Relaxed structures from a DFT study of the intrinsic stacking fault on (111) in a random zinc-blende ZnSe0.75S0.25 alloy

They can include metastable forms and reference structures, such as a clean host or a free molecule. Learned potentials proposed many of the starting structures, and made any amorphous part.

The alloy (18 S, 54 Se and 72 Zn atoms), relaxed in r2SCAN:
144
Lattice="11.8717 -6.8541 0 0 13.7083 0 0 -2.2847 19.4079" pbc="T T T"
Zn 4.055 -2.338 0.392
Zn 7.837 -2.342 0.384
Zn 11.837 -2.307 0.385
Zn 9.879 1.174 0.38
Zn 7.914 4.684 0.363
Zn 9.885 7.913 0.354
Zn 2.001 7.999 0.396
Zn 6.032 8.028 0.351
Zn 0.031 11.502 0.373
Zn 1.898 1.067 0.465
Zn 5.923 1.145 0.505
Zn 3.944 4.579 0.479
Se 9.899 -5.716 2.805
Se 7.878 -2.283 2.838
Se 3.972 -2.241 2.849
S 2.005 1.125 2.823
S 5.894 1.147 2.848
Se 9.869 1.158 2.82
Se 0.03 4.538 2.828
S 3.951 4.529 2.825
Se 7.878 4.58 2.811
Se 1.993 7.979 2.831
Se 5.948 7.99 2.806
Se 0.029 11.466 2.826
Zn 3.944 2.28 3.542
Zn 9.901 -1.154 3.614
Zn 0.082 2.214 3.595
Zn 7.818 2.26 3.585
Zn 2.058 5.662 3.616
Zn 5.843 5.676 3.611
Zn 0.003 9.157 3.633
Zn 3.967 9.158 3.643
Zn 7.92 -4.576 3.709
Zn 1.99 -1.063 3.705
Zn 5.937 -1.055 3.697
Zn 9.88 5.707 3.651
S 5.926 -1.159 6.047
Se 0.007 2.233 6.043
Se 3.961 2.244 6.001
Se 7.881 2.262 6.034
S 7.904 -4.563 6.052
Se 9.857 -1.165 6.056
S 2.003 -1.134 6.071
Se 2.005 5.722 6.065
Se 5.916 5.735 6.065
Se 9.906 5.745 6.089
Se 0.014 9.179 6.073
Se 3.968 9.175 6.088
Zn 9.845 -3.492 6.815
Zn 6.008 -3.393 6.805
Zn 3.975 -0.078 6.804
Zn 7.824 -0.041 6.848
Zn 11.856 0.004 6.848
Zn 1.984 3.413 6.843
Zn 0.093 -0.049 6.923
Zn 5.921 3.429 6.883
Zn 9.855 3.432 6.863
Zn 7.901 6.933 6.855
Zn 1.993 10.375 6.908
Zn 3.963 6.89 6.976
Se 5.916 -3.469 9.263
Se 9.898 -3.473 9.262
S 0.028 -0.032 9.275
Se 3.945 -0.02 9.256
Se 7.893 -0.004 9.295
Se 1.997 3.429 9.279
Se 5.93 3.447 9.332
Se 9.906 3.462 9.304
Se 0.033 6.893 9.288
S 3.96 6.897 9.323
Se 7.9 6.854 9.312
S 1.977 10.301 9.264
Zn 9.967 -5.786 10.078
Zn 3.901 -2.328 10.054
Zn 7.902 -2.319 10.093
Zn 1.923 1.105 10.055
Zn 9.894 1.162 10.106
Zn -0.001 4.579 10.064
Zn 3.947 4.676 10.092
Zn 2.052 8.071 10.05
Zn 0.077 11.45 10.051
Zn 5.908 1.14 10.174
Zn 7.926 4.577 10.21
Zn 5.887 7.956 10.181
Se 9.857 -5.761 12.534
Se 3.978 -2.294 12.506
Se 7.879 -2.292 12.53
Se 11.865 -2.277 12.51
Se 1.992 1.136 12.506
S 5.938 1.168 12.523
Se 4.005 4.6 12.541
Se 11.851 4.565 12.51
Se 2.034 8.008 12.515
Se 9.853 1.189 12.555
S 7.908 4.576 12.572
S 5.947 7.947 12.55
Zn 5.928 -3.542 13.318
Zn 9.879 -3.442 13.324
Zn 4.035 0.031 13.299
Zn 7.831 0.03 13.314
Zn 1.997 3.44 13.323
Zn 6.009 3.393 13.294
Zn 0.004 6.885 13.317
Zn 0.008 -0.008 13.364
Zn 9.828 3.497 13.413
Zn 7.838 6.795 13.382
Zn 4.034 6.892 13.418
Zn 1.973 10.303 13.357
Se 11.838 -6.881 15.804
Se 5.923 -3.502 15.774
Se 9.866 -3.448 15.766
Se 3.967 0.001 15.752
Se 7.914 0.031 15.764
Se 1.994 3.44 15.77
Se 5.984 3.456 15.755
S 9.883 3.487 15.783
S 7.872 6.816 15.759
Se 0.018 6.887 15.76
S 4.01 6.856 15.776
Se 1.955 10.274 15.798
Zn 9.783 -5.765 16.534
Zn 9.901 1.258 16.527
Zn 3.985 4.635 16.539
Zn 2.082 7.949 16.546
Zn 3.96 -2.292 16.596
Zn 7.883 -2.276 16.576
Zn 11.855 -2.277 16.562
Zn 1.972 1.136 16.601
Zn 5.927 1.166 16.612
Zn 7.979 4.612 16.596
Zn 5.952 7.897 16.616
Zn 11.812 4.527 16.651
Se 9.843 -5.76 18.98
Se 3.947 -2.297 19.043
Se 7.881 -2.298 19.022
Se 11.867 -2.284 18.998
Se 1.975 1.099 19.044
Se 9.9 1.208 18.976
Se 4.006 4.579 18.994
S 7.936 4.6 18.956
S 11.849 4.571 19.01
Se 2.017 8.009 18.99
S 5.949 7.955 18.975
Se 5.935 1.157 19.051

The alloy (18 S, 54 Se and 72 Zn atoms), relaxed in r2SCAN:
144
Lattice="11.8717 -6.8541 0 0 13.7083 0 1.9786 1.1424 19.4082" pbc="T T T"
Zn 9.886 7.911 0.346
Zn 6.035 8.034 0.349
Zn 7.833 -2.341 0.374
Zn 11.845 -2.308 0.389
Zn 9.881 1.168 0.387
Zn 11.906 4.65 0.373
Zn 7.909 4.681 0.366
Zn 1.999 8.006 0.399
Zn 4.054 11.37 0.391
Zn 1.896 1.073 0.469
Zn 5.925 1.148 0.504
Zn 3.946 4.573 0.48
Se 7.874 -2.284 2.83
Se 11.904 -2.318 2.83
S 2.002 1.126 2.825
S 5.893 1.147 2.848
Se 9.871 1.154 2.826
S 3.953 4.525 2.826
Se 7.876 4.575 2.813
Se 11.902 4.609 2.825
Se 1.993 7.979 2.834
Se 5.948 7.99 2.806
Se 9.897 7.989 2.799
Se 3.97 11.466 2.848
Zn 3.942 2.277 3.544
Zn 11.948 -4.642 3.595
Zn 9.898 -1.16 3.611
Zn 7.82 2.256 3.588
Zn 11.876 2.302 3.636
Zn 2.06 5.66 3.616
Zn 5.843 5.677 3.611
Zn 9.879 5.705 3.649
Zn 3.968 9.158 3.645
Zn 5.935 -1.055 3.693
Zn 7.92 9.133 3.706
Zn 1.989 12.645 3.705
Se 11.873 -4.619 6.043
S 5.922 -1.154 6.044
Se 3.955 2.243 6.002
Se 7.887 2.259 6.037
S 7.905 9.15 6.05
Se 9.854 -1.165 6.054
Se 11.892 2.322 6.077
Se 2.01 5.72 6.064
Se 5.922 5.737 6.065
Se 9.907 5.744 6.087
Se 3.971 9.178 6.09
S 2.003 12.577 6.071
Zn 9.843 -3.488 6.82
Zn 3.972 -0.077 6.811
Zn 11.858 -0.003 6.843
Zn 1.978 3.412 6.848
Zn 6.01 10.323 6.802
Zn 7.821 -0.046 6.851
Zn 5.92 3.425 6.87
Zn 9.862 3.431 6.863
Zn 11.964 6.808 6.921
Zn 7.907 6.939 6.856
Zn 1.997 10.379 6.911
Zn 3.967 6.891 6.974
Se 9.896 -3.469 9.268
Se 3.939 -0.022 9.266
Se 7.885 -0.02 9.299
Se 11.903 0.022 9.281
Se 1.983 3.423 9.285
Se 5.922 3.436 9.315
Se 9.916 3.459 9.304
S 11.901 6.828 9.272
S 3.961 6.898 9.318
Se 7.91 6.867 9.313
S 1.982 10.31 9.268
Se 5.922 10.253 9.261
Zn 2.041 8.072 10.026
Zn 7.907 -2.33 10.128
Zn 11.862 -2.283 10.094
Zn 1.919 1.102 10.073
Zn 9.889 1.148 10.084
Zn 11.955 4.612 10.058
Zn 3.941 4.668 10.072
Zn 9.984 7.934 10.092
Zn 3.909 11.379 10.071
Zn 5.907 1.134 10.178
Zn 7.917 4.574 10.166
Zn 5.888 7.974 10.165
Se 11.848 -2.292 12.547
Se 1.987 1.129 12.527
S 5.939 1.157 12.529
Se 9.841 1.168 12.527
Se 3.991 4.584 12.516
S 7.885 4.577 12.519
Se 11.863 4.605 12.518
Se 2.005 8.013 12.483
S 5.947 7.981 12.53
Se 4.002 11.411 12.527
Se 7.898 -2.312 12.573
Se 9.894 7.969 12.552
Zn 4.031 0.035 13.318
Zn 7.83 0.018 13.33
Zn 11.862 0.029 13.316
Zn 1.995 3.434 13.342
Zn 5.999 3.39 13.273
Zn 9.817 3.495 13.295
Zn 7.852 6.807 13.285
Zn 4.024 6.895 13.316
Zn 1.979 10.302 13.334
Zn 9.88 -3.451 13.448
Zn 5.944 10.174 13.401
Zn 11.885 6.869 13.465
Se 5.944 3.417 15.735
Se 7.942 6.887 15.747
S 9.865 -3.461 15.803
Se 7.893 -0.055 15.783
Se 3.951 -0.01 15.772
Se 11.845 -0.009 15.76
Se 1.948 3.4 15.79
Se 9.895 3.472 15.75
Se 3.974 6.872 15.763
S 11.874 6.902 15.817
Se 1.99 10.312 15.771
S 5.977 10.254 15.765
Zn 11.78 -2.325 16.544
Zn 4.063 11.374 16.532
Zn 7.916 -2.382 16.594
Zn 1.94 1.1 16.646
Zn 5.933 1.14 16.616
Zn 9.862 1.166 16.57
Zn 3.954 4.561 16.584
Zn 7.898 4.593 16.597
Zn 11.878 4.675 16.551
Zn 1.963 8.003 16.566
Zn 9.953 8.028 16.593
Zn 5.955 8.053 16.57
S 7.923 -2.323 18.961
Se 11.828 -2.329 18.987
S 1.962 1.145 19.006
Se 9.861 1.133 19.018
Se 3.956 4.527 19.033
Se 7.913 4.583 19.04
Se 11.878 4.63 18.993
Se 1.978 7.996 19.002
Se 5.984 8.006 19.014
S 9.912 8.022 18.955
Se 3.997 11.44 18.98
Se 5.923 1.133 19.055

The alloy (18 S, 54 Se and 72 Zn atoms), relaxed in r2SCAN:
144
Lattice="11.8717 -6.8541 0 0 13.7083 0 -1.9786 1.1424 19.408" pbc="T T T"
Zn 6.034 8.032 0.347
Zn 4.054 -2.342 0.389
Zn 7.835 -2.343 0.382
Zn 9.885 1.175 0.387
Zn -0.035 4.553 0.386
Zn 7.91 4.68 0.367
Zn 9.889 7.917 0.354
Zn 1.994 7.999 0.399
Zn 0.029 11.506 0.376
Zn 1.894 1.066 0.461
Zn 5.921 1.149 0.507
Zn 3.95 4.571 0.474
Se 9.9 -5.716 2.805
Se 7.878 -2.283 2.836
Se 3.972 -2.245 2.847
S 2.003 1.124 2.82
Se 9.873 1.158 2.826
Se 0.032 4.539 2.828
S 3.955 4.522 2.821
Se 7.877 4.576 2.814
Se 1.992 7.977 2.834
Se 5.95 7.989 2.804
Se 0.029 11.466 2.827
S 5.895 1.146 2.85
Zn 3.943 2.275 3.543
Zn 9.902 -1.156 3.614
Zn 0.081 2.214 3.594
Zn 7.821 2.257 3.589
Zn 2.063 5.659 3.614
Zn 5.842 5.675 3.61
Zn 0.006 9.158 3.638
Zn 3.969 9.156 3.642
Zn 1.991 -1.063 3.704
Zn 5.936 -1.057 3.694
Zn 9.88 5.707 3.652
Zn 7.92 9.133 3.709
S 5.923 -1.157 6.045
Se 0.001 2.235 6.042
Se 3.958 2.24 6.002
Se 7.886 2.261 6.037
S 7.902 -4.558 6.052
Se 9.856 -1.162 6.055
S 2.001 -1.132 6.07
Se 2.011 5.722 6.063
Se 5.914 5.736 6.063
Se 9.904 5.747 6.089
Se 0.015 9.183 6.078
Se 3.97 9.176 6.088
Zn 9.842 -3.487 6.817
Zn 6.006 -3.388 6.806
Zn 3.973 -0.081 6.81
Zn 7.82 -0.045 6.849
Zn 1.98 3.412 6.84
Zn -0.011 6.857 6.84
Zn 7.899 6.936 6.85
Zn 0.092 -0.047 6.923
Zn 5.92 3.426 6.873
Zn 9.857 3.435 6.87
Zn 1.998 10.378 6.907
Zn 3.964 6.893 6.983
Se 9.894 -3.468 9.265
Se 3.944 -0.031 9.265
Se 7.886 -0.016 9.296
Se 1.991 3.425 9.274
Se 5.929 3.44 9.32
Se 9.911 3.465 9.312
Se 0.04 6.886 9.279
S 3.962 6.904 9.33
Se 7.899 6.862 9.305
Se 5.914 10.247 9.267
S 1.986 10.304 9.263
S 0.03 13.675 9.275
Zn 2.046 8.08 10.05
Zn 7.897 -2.327 10.118
Zn 1.926 1.103 10.059
Zn 9.893 1.149 10.08
Zn -0.003 4.577 10.068
Zn 3.945 4.671 10.072
Zn 9.97 7.924 10.07
Zn 3.902 11.373 10.084
Zn 0.093 11.451 10.057
Zn 5.904 1.137 10.175
Zn 7.916 4.585 10.192
Zn 5.894 7.971 10.185
Se 2 1.136 12.509
S 5.93 1.165 12.524
Se 9.849 1.163 12.522
Se -0.011 4.573 12.516
Se 3.998 4.596 12.515
S 7.889 4.597 12.55
Se 2.013 8.028 12.514
Se 9.866 7.951 12.525
Se 0.016 11.421 12.516
Se 3.981 11.401 12.545
Se 7.872 -2.31 12.56
S 5.96 7.976 12.554
Zn 9.885 -3.452 13.349
Zn 4.032 0.024 13.318
Zn 7.826 0.025 13.305
Zn 1.998 3.442 13.321
Zn 5.998 3.396 13.28
Zn 9.825 3.491 13.29
Zn -0.001 6.88 13.322
Zn 4.033 6.899 13.333
Zn 0.008 0.004 13.363
Zn 7.85 6.817 13.383
Zn 5.924 10.171 13.414
Zn 1.989 10.296 13.443
Se 5.957 3.449 15.74
Se 9.9 3.467 15.74
Se 9.857 -3.461 15.795
Se 3.96 -0.053 15.774
Se 7.875 -0.017 15.752
Se 1.98 3.428 15.768
Se 0.012 6.871 15.769
Se 4.002 6.9 15.781
S 7.9 6.893 15.764
S 5.905 10.23 15.78
S 2.019 10.28 15.793
Se -0.016 13.699 15.803
Zn 7.811 -2.334 16.531
Zn 9.866 1.156 16.545
Zn 7.923 4.678 16.541
Zn 0.089 11.375 16.549
Zn 1.987 1.135 16.605
Zn 5.913 1.16 16.598
Zn -0.017 4.565 16.602
Zn 3.962 4.589 16.583
Zn 9.827 7.944 16.637
Zn 6.014 8.028 16.609
Zn 1.995 8.064 16.562
Zn 3.976 11.33 16.596
Se 7.867 -2.328 18.979
Se 1.969 1.129 19.048
Se 5.905 1.133 19.035
Se 9.887 1.146 18.986
Se -0.007 4.528 19.045
Se 3.962 4.58 19.033
Se 7.92 4.635 18.984
Se 2.025 8.006 19.009
S 5.962 8.025 18.965
S 9.868 7.997 19
Se 0.032 11.435 18.992
S 3.97 11.385 18.963

The alloy (18 S, 54 Se and 72 Zn atoms), relaxed in r2SCAN:
144
Lattice="11.8717 -6.8541 0 0 13.7083 0 1.9786 1.1424 19.4087" pbc="T T T"
Zn 9.871 7.906 0.332
Zn 7.838 -2.344 0.381
Zn 11.867 -2.29 0.394
Zn 9.887 1.168 0.378
Zn 11.888 4.65 0.37
Zn 7.896 4.678 0.384
Zn 1.998 8.008 0.409
Zn 6.018 8.027 0.359
Zn 4.042 11.364 0.388
Zn 1.906 1.077 0.478
Zn 5.929 1.146 0.496
Zn 3.954 4.576 0.469
Se 7.878 -2.284 2.836
Se 11.912 -2.312 2.833
S 2.005 1.128 2.83
S 5.896 1.146 2.84
Se 9.876 1.151 2.818
S 3.958 4.526 2.817
Se 7.875 4.575 2.824
Se 11.896 4.61 2.825
Se 1.995 7.98 2.839
Se 5.944 7.989 2.814
Se 9.891 7.987 2.792
Se 3.965 11.466 2.847
Zn 3.948 2.279 3.541
Zn 11.945 -4.641 3.587
Zn 9.902 -1.16 3.615
Zn 7.823 2.251 3.583
Zn 11.875 2.303 3.636
Zn 2.069 5.661 3.619
Zn 5.841 5.676 3.617
Zn 5.934 -1.056 3.689
Zn 9.878 5.708 3.654
Zn 7.919 9.131 3.709
Zn 3.967 9.161 3.651
Zn 1.985 12.645 3.705
Se 11.871 -4.621 6.036
S 5.921 -1.157 6.04
Se 3.96 2.243 5.999
Se 7.885 2.256 6.031
Se 9.856 -1.167 6.057
Se 11.888 2.323 6.076
Se 2.013 5.722 6.066
Se 5.917 5.734 6.069
Se 9.903 5.744 6.092
S 7.902 9.148 6.054
Se 3.967 9.177 6.095
S 1.998 12.576 6.071
Zn 9.843 -3.492 6.821
Zn 3.972 -0.079 6.805
Zn 7.82 -0.047 6.848
Zn 11.86 -0.002 6.844
Zn 1.979 3.411 6.837
Zn 6.007 10.321 6.804
Zn 5.923 3.423 6.875
Zn 9.856 3.429 6.863
Zn 11.959 6.808 6.923
Zn 7.901 6.936 6.859
Zn 1.992 10.379 6.911
Zn 3.967 6.892 6.982
Se 9.901 -3.473 9.27
Se 3.943 -0.023 9.259
Se 7.887 -0.014 9.296
Se 11.916 0.027 9.284
Se 1.994 3.426 9.272
Se 5.936 3.439 9.321
Se 9.909 3.453 9.304
S 11.893 6.826 9.276
S 3.969 6.901 9.328
Se 7.898 6.863 9.316
S 1.977 10.308 9.268
Se 5.916 10.255 9.264
Zn 1.922 1.104 10.048
Zn 11.944 4.602 10.048
Zn 2.054 8.075 10.038
Zn 7.907 -2.325 10.104
Zn 11.874 -2.282 10.076
Zn 9.898 1.141 10.079
Zn 3.951 4.667 10.063
Zn 9.964 7.926 10.088
Zn 3.898 11.382 10.067
Zn 5.904 1.138 10.172
Zn 7.927 4.578 10.186
Zn 5.891 7.982 10.18
Se 7.888 -2.312 12.54
Se 11.872 -2.294 12.521
Se 1.99 1.14 12.492
S 5.939 1.162 12.518
Se 9.853 1.157 12.516
Se 4.008 4.583 12.501
S 7.904 4.579 12.538
Se 11.842 4.589 12.502
Se 2.029 8.024 12.495
S 5.947 7.993 12.544
Se 9.86 7.963 12.545
Se 3.973 11.41 12.518
Zn 5.938 -1.052 13.305
Zn 9.876 -1.147 13.337
Zn 4.017 2.259 13.291
Zn 7.835 2.342 13.275
Zn 11.876 2.286 13.305
Zn 2.002 5.716 13.311
Zn 6.009 5.759 13.278
Zn 1.975 12.56 13.337
Zn 11.866 -4.597 13.36
Zn 9.816 5.664 13.396
Zn 4.047 9.107 13.388
Zn 7.849 9.099 13.401
Se 7.905 2.314 15.732
Se 5.967 5.757 15.733
S 4.005 9.136 15.742
Se 11.842 -4.611 15.805
Se 5.952 -1.165 15.761
Se 9.868 -1.169 15.78
Se 3.956 2.272 15.754
Se 11.882 2.307 15.752
Se 2.002 5.732 15.756
S 9.857 5.735 15.76
S 7.903 9.117 15.774
Se 1.968 12.561 15.779
Zn 11.779 4.628 16.537
Zn 2.065 8.058 16.528
Zn 5.943 8.066 16.539
Zn 3.958 11.347 16.53
Zn 7.91 -2.385 16.616
Zn 11.881 -2.286 16.574
Zn 5.945 1.138 16.608
Zn 9.884 1.144 16.567
Zn 3.996 4.573 16.576
Zn 7.962 4.613 16.57
Zn 9.802 7.954 16.586
Zn 1.986 1.137 16.671
S 7.921 -2.327 18.982
Se 11.85 -2.32 19.013
Se 9.866 1.126 19.018
S 1.968 1.155 19.025
Se 3.966 4.527 19.03
Se 7.919 4.579 19.023
Se 11.856 4.631 18.988
Se 1.991 8.009 18.977
Se 5.973 8.009 18.994
S 9.883 8.011 18.955
Se 3.975 11.437 18.982
Se 5.926 1.127 19.05

The alloy (18 S, 54 Se and 72 Zn atoms), relaxed in r2SCAN:
144
Lattice="11.8717 -6.8541 0 0 13.7083 0 -1.9786 1.1424 19.4076" pbc="T T T"
Zn 7.845 -2.352 0.38
Zn 9.889 1.165 0.396
Zn -0.025 4.548 0.392
Zn 7.909 4.68 0.357
Zn 9.884 7.91 0.351
Zn 1.993 8.013 0.38
Zn 6.027 8.037 0.37
Zn 4.038 11.375 0.386
Zn 0.012 11.521 0.396
Zn 1.889 1.065 0.456
Zn 5.928 1.145 0.501
Zn 3.959 4.576 0.476
Se 7.882 -2.287 2.835
Se 3.964 -2.241 2.846
S 2.001 1.123 2.816
S 5.894 1.145 2.843
Se 9.873 1.153 2.831
Se 0.034 4.539 2.832
S 3.957 4.525 2.822
Se 7.876 4.576 2.808
Se 1.993 7.983 2.82
Se 5.946 7.991 2.821
Se 9.897 7.989 2.803
Se 0.021 11.472 2.841
Zn 3.942 2.275 3.536
Zn 9.902 -1.16 3.62
Zn 0.079 2.212 3.593
Zn 7.819 2.257 3.584
Zn 2.064 5.666 3.609
Zn 5.844 5.674 3.614
Zn 0.007 9.158 3.634
Zn 3.962 9.161 3.646
Zn 1.988 -1.06 3.709
Zn 5.935 -1.059 3.687
Zn 9.869 5.709 3.661
Zn 7.922 9.132 3.714
S 5.924 -1.158 6.04
Se 0.004 2.234 6.041
Se 3.961 2.241 5.995
Se 7.885 2.257 6.033
S 7.905 -4.56 6.058
Se 9.86 -1.167 6.061
S 2 -1.131 6.074
Se 2.013 5.723 6.059
Se 5.918 5.734 6.067
Se 9.901 5.746 6.097
Se 0.017 9.179 6.075
Se 3.968 9.179 6.091
Zn 9.845 -3.491 6.823
Zn 6.008 -3.388 6.804
Zn 3.975 -0.079 6.806
Zn 7.822 -0.048 6.848
Zn 1.984 3.412 6.836
Zn -0.007 6.855 6.845
Zn 0.089 -0.046 6.924
Zn 5.923 3.424 6.874
Zn 9.856 3.429 6.864
Zn 7.898 6.937 6.864
Zn 1.993 10.378 6.911
Zn 3.967 6.893 6.977
Se 9.899 -3.472 9.271
Se 3.942 -0.025 9.261
Se 7.887 -0.017 9.296
Se 1.996 3.424 9.271
Se 5.933 3.44 9.321
Se 9.905 3.455 9.305
Se 0.046 6.884 9.284
S 3.967 6.903 9.324
Se 7.892 6.864 9.32
S 1.974 10.307 9.268
Se 5.916 10.255 9.264
S 0.02 13.68 9.276
Zn 2.056 8.076 10.043
Zn 0.07 11.456 10.048
Zn 7.905 -2.326 10.113
Zn 1.92 1.101 10.052
Zn 9.898 1.142 10.077
Zn 0.005 4.573 10.066
Zn 3.951 4.671 10.063
Zn 9.962 7.925 10.082
Zn 3.896 11.378 10.064
Zn 5.905 1.137 10.167
Zn 7.922 4.58 10.191
Zn 5.885 7.984 10.184
Se 7.886 -2.313 12.55
Se 1.989 1.134 12.497
S 5.942 1.16 12.512
Se 9.855 1.159 12.515
Se 0.007 4.56 12.508
Se 4.009 4.591 12.501
S 7.9 4.583 12.544
Se 2.04 8.027 12.503
S 5.938 7.996 12.549
Se 9.858 7.961 12.538
Se -0.027 11.442 12.502
Se 3.973 11.399 12.514
Zn 5.924 -1.054 13.301
Zn 9.886 -1.148 13.323
Zn -0.012 2.261 13.348
Zn 4.02 2.264 13.273
Zn 7.835 2.342 13.273
Zn 2 5.718 13.312
Zn 6.007 5.768 13.293
Zn 0.011 9.138 13.303
Zn 1.983 12.548 13.34
Zn 9.82 5.665 13.391
Zn 4.05 9.111 13.424
Zn 7.845 9.086 13.399
Se 3.96 2.284 15.73
Se 7.906 2.314 15.729
Se 0.023 9.158 15.749
Se 5.922 -1.17 15.756
Se 9.887 -1.176 15.764
Se -0.046 2.249 15.793
Se 1.992 5.734 15.759
S 9.87 5.74 15.755
Se 5.962 5.772 15.75
S 4.01 9.145 15.787
S 7.896 9.09 15.771
Se 1.98 12.541 15.782
Zn 7.906 -2.389 16.524
Zn 9.894 1.138 16.542
Zn 7.971 4.623 16.547
Zn -0.089 11.477 16.536
Zn 1.98 1.138 16.595
Zn 5.935 1.136 16.59
Zn 0.017 4.558 16.602
Zn 3.983 4.578 16.571
Zn 2.069 8.049 16.552
Zn 9.805 7.953 16.601
Zn 5.942 8.072 16.609
Zn 3.954 11.348 16.623
Se 7.884 -2.339 18.977
Se 1.968 1.134 19.043
Se 5.913 1.122 19.032
Se 9.892 1.14 18.987
Se 0.005 4.528 19.049
Se 3.965 4.576 19.025
Se 7.925 4.624 18.993
Se 2.032 8.011 19.005
S 5.944 8.032 18.968
S 9.862 8 18.979
S 3.962 11.389 18.987
Se 0.001 11.461 18.986

The alloy (18 S, 54 Se and 72 Zn atoms), relaxed in r2SCAN:
144
Lattice="11.8717 -6.8541 0 0 13.7083 0 0 -2.2847 19.4077" pbc="T T T"
Zn 6.027 8.048 0.341
Zn 4.048 -2.324 0.414
Zn 7.844 -2.343 0.396
Zn 11.84 -2.309 0.386
Zn 9.878 1.154 0.385
Zn 7.909 4.676 0.373
Zn 9.88 7.927 0.362
Zn 2.004 8.015 0.387
Zn 0.022 11.52 0.368
Zn 1.9 1.07 0.458
Zn 5.926 1.126 0.484
Zn 3.952 4.571 0.489
Se 9.898 -5.713 2.811
Se 7.882 -2.286 2.844
S 2.007 1.123 2.817
S 5.896 1.139 2.832
Se 9.868 1.148 2.823
Se 0.032 4.536 2.828
S 3.955 4.525 2.83
Se 7.875 4.576 2.819
Se 1.993 7.984 2.825
Se 5.945 7.996 2.803
Se 0.025 11.471 2.823
Se 3.968 -2.239 2.863
Zn 3.949 2.272 3.537
Zn 9.905 -1.16 3.623
Zn 0.085 2.212 3.594
Zn 7.817 2.253 3.58
Zn 2.06 5.665 3.61
Zn 5.843 5.682 3.611
Zn 0.001 9.159 3.627
Zn 3.965 9.157 3.648
Zn 7.917 -4.578 3.716
Zn 1.984 -1.06 3.709
Zn 5.939 -1.055 3.696
Zn 9.877 5.708 3.654
S 5.926 -1.156 6.046
Se 0.006 2.236 6.042
Se 3.962 2.241 5.996
Se 7.883 2.258 6.029
S 7.903 -4.559 6.059
Se 9.859 -1.166 6.064
S 1.999 -1.129 6.074
Se 2.009 5.725 6.06
Se 5.916 5.739 6.065
Se 9.903 5.748 6.093
Se 0.014 9.181 6.069
Se 3.967 9.179 6.092
Zn 9.846 -3.493 6.823
Zn 6.006 -3.387 6.807
Zn 3.975 -0.079 6.807
Zn 11.862 0.005 6.845
Zn 1.986 3.414 6.838
Zn 0.089 -0.045 6.924
Zn 7.824 -0.044 6.851
Zn 5.923 3.428 6.872
Zn 9.854 3.431 6.861
Zn 7.9 6.936 6.862
Zn 1.991 10.379 6.908
Zn 3.964 6.893 6.979
Se 5.914 -3.456 9.266
Se 9.901 -3.479 9.271
S 0.021 -0.029 9.277
Se 3.946 -0.026 9.261
Se 7.891 -0.016 9.298
Se 1.998 3.423 9.273
Se 5.935 3.44 9.319
Se 9.904 3.454 9.302
Se 0.042 6.885 9.284
S 3.963 6.901 9.326
Se 7.894 6.861 9.319
S 1.974 10.306 9.265
Zn 1.924 1.099 10.048
Zn 2.052 8.077 10.044
Zn 0.069 11.454 10.043
Zn 9.962 -5.789 10.091
Zn 3.895 -2.33 10.067
Zn 7.908 -2.328 10.103
Zn 9.898 1.145 10.085
Zn 0.005 4.573 10.063
Zn 3.953 4.669 10.067
Zn 5.909 1.139 10.168
Zn 7.924 4.578 10.194
Zn 5.884 7.977 10.178
Se 9.856 -5.758 12.548
Se 3.968 -2.306 12.517
Se 7.887 -2.311 12.538
Se 1.994 1.13 12.492
S 5.946 1.165 12.513
Se 9.855 1.167 12.525
Se 0.004 4.565 12.505
Se 4.015 4.591 12.506
S 7.902 4.581 12.548
Se 11.84 4.586 12.496
Se 2.031 8.031 12.503
S 5.936 7.988 12.542
Zn 11.866 -4.592 13.331
Zn 1.968 -1.163 13.342
Zn 9.881 -1.143 13.321
Zn 5.927 -1.05 13.289
Zn 4.021 2.262 13.275
Zn 7.834 2.347 13.292
Zn 2.003 5.72 13.307
Zn 6.016 5.765 13.305
Zn 0.008 9.148 13.32
Zn 7.836 -4.617 13.382
Zn 9.821 5.647 13.411
Zn 4.051 9.105 13.409
S 7.878 -4.604 15.75
Se 5.927 -1.163 15.741
Se 3.961 2.275 15.732
Se 11.836 -4.605 15.77
Se 1.953 -1.178 15.786
Se 9.874 -1.164 15.762
Se 7.902 2.322 15.752
Se 2.002 5.738 15.751
S 9.872 5.701 15.778
Se 5.983 5.766 15.767
S 4.017 9.135 15.768
Se 0.022 9.173 15.77
Zn 9.792 -5.762 16.501
Zn 7.898 -2.385 16.535
Zn 2.072 8.058 16.539
Zn 3.953 -2.36 16.56
Zn 1.981 1.125 16.593
Zn 5.935 1.128 16.603
Zn 9.895 1.146 16.556
Zn 0.012 4.565 16.561
Zn 3.993 4.572 16.558
Zn 7.971 4.615 16.629
Zn 11.787 4.619 16.639
Zn 5.942 8.07 16.616
Se 9.847 -5.754 18.961
Se 3.941 -2.304 19.019
Se 7.887 -2.318 18.995
Se 1.981 1.103 19.042
Se 5.939 1.144 19.046
Se 9.896 1.192 19.001
Se 0.007 4.57 19
Se 4.009 4.572 19.009
S 7.931 4.599 18.983
S 11.84 4.594 19.004
Se 2.013 8.035 18.989
S 5.942 7.99 18.98
